Relaxed structures from a DFT study of these cases:
- MoO2Cl2 adsorbed on a full inhibitor layer of (dimethylamino)trimethylsilane (bound by SiMe3(NMe2) + H* → SiC3H9* + C2H7N; 2.5 per nm²) on amorphous Si2N2O with 1.7 NH2, 3.4 OH and 3.4 NH per nm²
- the reaction O-H* + MoO2Cl2 → O-MoO2Cl* + HCl at a full inhibitor layer of (dimethylamino)trimethylsilane (bound by SiMe3(NMe2) + H* → SiC3H9* + C2H7N; 2.5 per nm²) on amorphous Si2N2O with 1.7 NH2, 3.4 OH and 3.4 NH per nm²
- the reaction O-[C3H9Si]* + MoO2Cl2 → O-MoOCl2(O[C3H9Si])* at a full inhibitor layer of (dimethylamino)trimethylsilane (bound by SiMe3(NMe2) + H* → SiC3H9* + C2H7N; 2.5 per nm²) on amorphous Si2N2O with 1.7 NH2, 3.4 OH and 3.4 NH per nm²
- MoO2Cl2 adsorbed on a full inhibitor layer of (dimethylamino)trimethylsilane (bound by SiMe3(NMe2) + H* → SiC3H9* + C2H7N; 2.5 per nm²), less one molecule per cell, on amorphous Si2N2O with 1.7 NH2, 3.4 OH and 3.4 NH per nm²
- the reaction O-H* + MoO2Cl2 → O-MoO2Cl* + HCl at a full inhibitor layer of (dimethylamino)trimethylsilane (bound by SiMe3(NMe2) + H* → SiC3H9* + C2H7N; 2.5 per nm²), less one molecule per cell, on amorphous Si2N2O with 1.7 NH2, 3.4 OH and 3.4 NH per nm²
- the reaction O-[C3H9Si]* + MoO2Cl2 → O-MoOCl2(O[C3H9Si])* at a full inhibitor layer of (dimethylamino)trimethylsilane (bound by SiMe3(NMe2) + H* → SiC3H9* + C2H7N; 2.5 per nm²), less one molecule per cell, on amorphous Si2N2O with 1.7 NH2, 3.4 OH and 3.4 NH per nm²

They can include metastable forms and reference structures, such as a clean host or a free molecule. Learned potentials proposed many of the starting structures, and made any amorphous part.

A slab (C6H40N38O18Si37), relaxed in r2SCAN+rVV10 with the first 43 atoms held:
139
Lattice="10.922 0 0 0.0679 10.7905 0 0 0 27.5" pbc="T T F"
H 0.708 9.594 6
H 10.115 7.177 6.79
N 0.896 10.101 6.853
H 7.609 5.787 6.981
H 4.85 7.588 7.139
H 3.106 3.447 7.18
H 0.412 4.178 7.151
H 6.426 8.573 7.28
H 3.903 5.499 7.486
H 7.761 3.693 7.649
O 9.733 1.228 7.785
H 4.053 0.94 7.923
N 7.094 8.241 7.956
Si 10.594 10.637 7.956
N 2.712 3.195 8.079
Si 4.576 6.609 8.206
Si 7.427 6.565 8.23
Si 10.137 7.73 8.165
N 9.49 9.339 8.226
N 7.232 0.273 8.261
Si 1.631 9.395 8.302
H 3.095 9.39 8.338
N 7.762 3.069 8.437
Si 1.142 3.917 8.402
H 6.286 0.528 8.525
Si 8.35 1.501 8.583
N 0.922 7.84 8.628
Si 3.59 1.934 8.909
Si 7.85 9.495 8.861
N 6.018 6.035 9.082
N 8.939 6.819 9.06
N 0.775 10.541 9.269
N 3.588 7.161 9.469
O 0.424 2.97 9.571
N 1.164 5.246 9.554
Si 1.85 6.815 9.665
O 4.874 2.335 9.835
O 2.588 1.441 10.069
Si 8.107 3.356 10.133
N 8.503 1.684 10.305
N 9.365 4.446 10.44
Si 9.002 6.091 10.548
Si 0.161 4.258 10.594
Si 1.46 0.44 10.608
N 7.649 9.661 10.608
Si 6.164 5.467 10.73
N 6.686 3.829 10.954
Si 3.833 7.17 11.184
Si 7.763 0.541 11.257
Si 5.557 2.577 11.297
O 10.341 6.604 11.284
N 2.103 7.251 11.347
O 2.456 10.032 11.261
N 7.523 6.312 11.393
O 4.796 5.888 11.498
N 0.444 1.041 11.893
N 6.267 1.118 11.977
O 4.389 8.366 12.135
Si 1.81 8.78 12.059
N 0.139 9.107 12.062
O 4.588 3.386 12.303
N 0.427 4.014 12.323
Si 7.962 9.205 12.308
Si 10.429 7.639 12.541
N 8.8 10.724 12.53
Si 10.468 10.612 12.674
Si 0.852 2.416 12.879
Si 8.011 6.412 13.035
N 8.832 7.914 12.967
N 2.469 2.237 13.346
Si 5.925 0.167 13.445
N 6.63 9.319 13.395
Si 3.711 3.364 13.642
N 8.987 5.147 13.742
Si 10.744 5.07 13.701
N 0.364 6.74 13.695
N 2.311 8.675 13.712
Si 3.989 8.963 13.653
N 4.316 10.663 13.739
O 3.217 4.792 14.219
O 10.929 2.135 14.281
N 6.891 6.45 14.312
O 10.726 10.456 14.298
Si 3.272 1.117 14.409
O 6.631 0.935 14.72
Si 6.454 8.097 14.694
N 4.43 2.37 14.849
O 6.809 3.682 14.81
Si 1.367 7.677 14.76
N 4.781 8.194 14.946
Si 7.71 5.032 14.973
N 0.599 4.565 15.144
Si 0.351 0.85 15.225
Si 6.067 2.333 15.358
H 4.259 7.438 15.384
N 2.04 0.623 15.492
H 0.307 3.682 15.534
Si 2.212 5.018 15.51
H 10.765 9.087 15.478
N 2.333 6.698 15.789
O 0.488 8.489 15.885
O 7.396 8.513 15.972
H 7.538 9.46 16.068
H 2.302 10.625 16.099
O 10.472 0.934 16.605
N 8.133 5.16 16.606
H 2.121 6.947 16.749
O 2.644 4.199 16.833
H 8.672 5.96 16.906
N 6.416 2.247 17.03
H 8.414 4.32 17.09
H 5.524 5.126 17.346
H 6.142 1.411 17.525
H 6.211 3.056 17.599
H 4.605 6.532 17.84
H 9.086 9.369 18.019
H 8.016 0.036 18.105
C 4.852 5.503 18.12
Si 10.391 0.627 18.222
H 1.188 9.597 18.234
H 3.927 2.117 18.344
Si 3.296 4.495 18.319
C 8.974 10.339 18.51
H 1.916 0.358 18.56
H 0.047 2.972 18.704
H 9.221 2.714 18.799
C 1.094 10.55 18.765
H 1.899 6.47 18.967
C 10.194 2.284 19.052
C 3.588 2.828 19.1
H 5.425 5.554 19.05
H 1.115 4.957 19.426
C 2.08 5.465 19.356
H 2.662 2.441 19.531
H 8.802 10.158 19.573
H 1.074 10.338 19.837
H 4.333 2.868 19.899
H 10.26 2.22 20.14
H 2.464 5.582 20.373

A slab (C6Cl2H40MoN38O20Si37), relaxed in r2SCAN+rVV10 with the first 43 atoms held:
144
Lattice="10.922 0 0 0.0679 10.7905 0 0 0 30" pbc="T T F"
H 0.708 9.594 6
H 10.115 7.177 6.79
N 0.896 10.101 6.853
H 7.609 5.787 6.981
H 4.85 7.588 7.139
H 3.106 3.447 7.18
H 0.412 4.178 7.151
H 6.426 8.573 7.281
H 3.903 5.499 7.486
H 7.761 3.693 7.649
O 9.733 1.228 7.785
H 4.053 0.94 7.923
N 7.094 8.241 7.956
Si 10.594 10.637 7.956
N 2.712 3.195 8.079
Si 4.576 6.609 8.206
Si 7.427 6.565 8.23
Si 10.137 7.73 8.165
N 9.49 9.339 8.226
N 7.232 0.273 8.261
Si 1.631 9.395 8.302
H 3.095 9.39 8.338
N 7.762 3.069 8.437
Si 1.142 3.917 8.402
H 6.286 0.528 8.525
Si 8.35 1.501 8.583
N 0.922 7.84 8.628
Si 3.59 1.934 8.909
Si 7.85 9.495 8.861
N 6.018 6.035 9.082
N 8.939 6.819 9.06
N 0.775 10.541 9.269
N 3.588 7.161 9.469
O 0.424 2.97 9.571
N 1.164 5.246 9.554
Si 1.85 6.815 9.665
O 4.874 2.335 9.835
O 2.588 1.441 10.069
Si 8.107 3.356 10.133
N 8.503 1.684 10.305
N 9.365 4.446 10.44
Si 9.002 6.091 10.548
Si 0.161 4.258 10.594
Si 1.456 0.452 10.606
N 7.651 9.652 10.606
Si 6.168 5.475 10.735
N 6.686 3.835 10.952
Si 7.755 0.535 11.242
Si 3.834 7.183 11.179
Si 5.556 2.582 11.298
O 10.352 6.588 11.277
N 2.101 7.253 11.345
O 2.451 10.045 11.257
N 7.528 6.319 11.4
O 4.806 5.913 11.508
N 0.449 1.057 11.904
N 6.262 1.109 11.946
Si 1.802 8.788 12.037
N 0.129 9.107 12.009
O 4.365 8.411 12.094
O 4.603 3.408 12.312
N 0.416 4.001 12.339
Si 7.959 9.197 12.315
Si 10.437 7.64 12.516
N 8.796 10.725 12.521
Si 10.461 10.613 12.62
Si 0.865 2.415 12.926
Si 8.015 6.426 13.048
N 8.852 7.92 12.967
N 2.496 2.258 13.342
Si 5.958 0.159 13.428
N 6.642 9.302 13.412
Si 3.967 8.986 13.619
Si 3.727 3.399 13.658
Si 10.741 5.077 13.696
N 8.995 5.16 13.743
N 0.372 6.75 13.685
N 2.28 8.707 13.699
N 4.35 10.673 13.711
O 10.763 10.434 14.239
O 3.21 4.81 14.261
N 6.933 6.479 14.347
Si 3.342 1.141 14.38
O 0.063 2.074 14.375
O 6.689 0.989 14.633
Si 1.371 7.68 14.745
Si 6.384 8.093 14.736
N 4.467 2.399 14.853
O 6.803 3.735 14.854
N 4.707 8.128 14.852
Si 7.75 5.053 15.006
N 0.584 4.57 15.135
H 10.78 9.18 15.14
Si 0.49 0.738 15.214
Si 6.113 2.337 15.342
H 4.161 7.435 15.352
N 2.155 0.614 15.46
Si 2.182 5.03 15.544
H 0.261 3.715 15.559
N 2.271 6.718 15.816
O 0.345 8.567 15.761
O 6.936 8.589 16.166
H 2.48 10.769 16.215
H 7.864 8.658 16.419
N 8.275 5.115 16.601
O 10.818 0.343 16.689
H 2.189 7.02 16.783
O 2.57 4.2 16.859
H 8.975 5.761 16.935
N 6.514 2.109 16.99
H 8.179 4.302 17.19
H 6.521 1.144 17.292
H 5.494 4.751 17.262
O 9.188 9.188 17.363
H 3.968 1.677 17.743
H 6.097 2.692 17.699
Mo 10.78 9.569 17.762
H 9.2 2.251 18.035
Cl 2.308 9.484 17.974
C 4.959 4.936 18.197
H 4.772 6.014 18.234
H 10.908 2.637 18.305
Si 3.34 4.014 18.303
C 3.49 2.181 18.583
Cl 0.062 7.366 18.589
H 2.495 1.741 18.687
C 9.947 2.478 18.799
H 5.639 4.708 19.023
H 9.665 3.417 19.287
O 10.579 10.509 19.291
H 4.05 1.942 19.492
H 2.243 5.836 19.597
H 1.295 4.351 19.668
C 2.313 4.749 19.672
H 7.65 0.48 19.99
Si 10.022 1.136 20.081
H 2.759 4.509 20.641
C 8.343 0.772 20.782
H 1.374 1.554 20.928
H 7.934 1.656 21.277
C 0.384 1.459 21.379
H 8.446 10.753 21.514
H 0.167 2.389 21.91
H 0.422 0.651 22.112

A slab (C6Cl2H40MoN38O20Si37), relaxed in r2SCAN+rVV10 with the first 43 atoms held:
144
Lattice="10.922 0 0 0.0679 10.7905 0 0 0 30" pbc="T T F"
H 0.708 9.594 6
H 10.115 7.177 6.79
N 0.896 10.101 6.853
H 7.609 5.787 6.981
H 4.85 7.588 7.139
H 3.106 3.447 7.18
H 0.412 4.178 7.151
H 6.426 8.573 7.281
H 3.903 5.499 7.486
H 7.761 3.693 7.649
O 9.733 1.228 7.785
H 4.053 0.94 7.923
N 7.094 8.241 7.956
Si 10.594 10.637 7.956
N 2.712 3.195 8.079
Si 4.576 6.609 8.206
Si 7.427 6.565 8.23
Si 10.137 7.73 8.165
N 9.49 9.339 8.226
N 7.232 0.273 8.261
Si 1.631 9.395 8.302
H 3.095 9.39 8.338
N 7.762 3.069 8.437
Si 1.142 3.917 8.402
H 6.286 0.528 8.525
Si 8.35 1.501 8.583
N 0.922 7.84 8.628
Si 3.59 1.934 8.909
Si 7.85 9.495 8.861
N 6.018 6.035 9.082
N 8.939 6.819 9.06
N 0.775 10.541 9.269
N 3.588 7.161 9.469
O 0.424 2.97 9.571
N 1.164 5.246 9.554
Si 1.85 6.815 9.665
O 4.874 2.335 9.835
O 2.588 1.441 10.069
Si 8.107 3.356 10.133
N 8.503 1.684 10.305
N 9.365 4.446 10.44
Si 9.002 6.091 10.548
Si 0.161 4.258 10.594
Si 1.456 0.452 10.606
N 7.652 9.652 10.607
Si 6.168 5.475 10.735
N 6.686 3.835 10.951
Si 7.755 0.535 11.243
Si 3.834 7.183 11.178
Si 5.556 2.581 11.298
O 10.352 6.588 11.277
N 2.101 7.253 11.345
O 2.45 10.045 11.257
N 7.528 6.319 11.401
O 4.806 5.913 11.508
N 0.449 1.058 11.904
N 6.262 1.109 11.946
Si 1.801 8.788 12.036
N 0.129 9.107 12.009
O 4.365 8.412 12.093
O 4.603 3.409 12.311
N 0.416 4.001 12.339
Si 7.96 9.197 12.315
Si 10.437 7.639 12.516
N 8.796 10.725 12.521
Si 10.462 10.613 12.621
Si 0.865 2.415 12.926
Si 8.015 6.425 13.048
N 8.852 7.919 12.966
N 2.497 2.257 13.34
Si 5.958 0.159 13.427
N 6.642 9.302 13.412
Si 3.966 8.986 13.618
Si 3.727 3.4 13.657
Si 10.741 5.077 13.696
N 8.994 5.16 13.743
N 0.373 6.75 13.684
N 2.279 8.707 13.698
N 4.35 10.673 13.71
O 10.767 10.435 14.239
O 3.209 4.81 14.26
N 6.932 6.479 14.347
Si 3.343 1.141 14.379
O 0.064 2.075 14.374
O 6.686 0.989 14.634
Si 1.371 7.68 14.744
Si 6.383 8.093 14.736
N 4.468 2.4 14.85
O 6.808 3.734 14.86
N 4.706 8.127 14.851
Si 7.75 5.054 15.009
N 0.585 4.57 15.135
H 10.778 9.179 15.141
Si 0.493 0.74 15.213
Si 6.112 2.337 15.344
H 4.16 7.429 15.344
N 2.157 0.615 15.458
Si 2.182 5.03 15.544
H 0.264 3.714 15.557
N 2.27 6.718 15.814
O 0.343 8.566 15.76
O 6.932 8.589 16.167
H 2.482 10.769 16.214
H 7.859 8.678 16.418
N 8.273 5.127 16.605
O 10.823 0.348 16.69
H 2.204 7.026 16.78
O 2.572 4.2 16.858
H 8.962 5.785 16.936
N 6.505 2.104 16.992
H 8.198 4.311 17.193
H 6.494 1.139 17.296
H 5.485 4.756 17.257
O 9.184 9.206 17.351
H 6.096 2.695 17.699
H 3.952 1.678 17.76
Mo 10.777 9.573 17.76
Cl 2.305 9.474 17.967
H 9.107 2.219 18.065
C 4.961 4.935 18.199
H 10.807 2.64 18.339
Si 3.336 4.022 18.306
H 4.785 6.014 18.251
C 3.484 2.191 18.601
Cl 10.962 7.375 18.597
H 2.489 1.753 18.722
C 9.85 2.456 18.832
H 5.646 4.69 19.016
H 9.547 3.384 19.328
O 10.582 10.507 19.292
H 4.055 1.961 19.505
H 2.234 5.854 19.578
H 1.29 4.369 19.667
C 2.307 4.769 19.666
H 7.622 0.342 19.986
Si 9.963 1.103 20.099
H 2.754 4.543 20.639
C 8.3 0.649 20.785
H 1.28 1.652 20.963
H 7.848 1.498 21.303
C 0.302 1.46 21.409
H 8.446 10.613 21.495
H 0.018 2.342 21.987
H 0.405 0.62 22.099
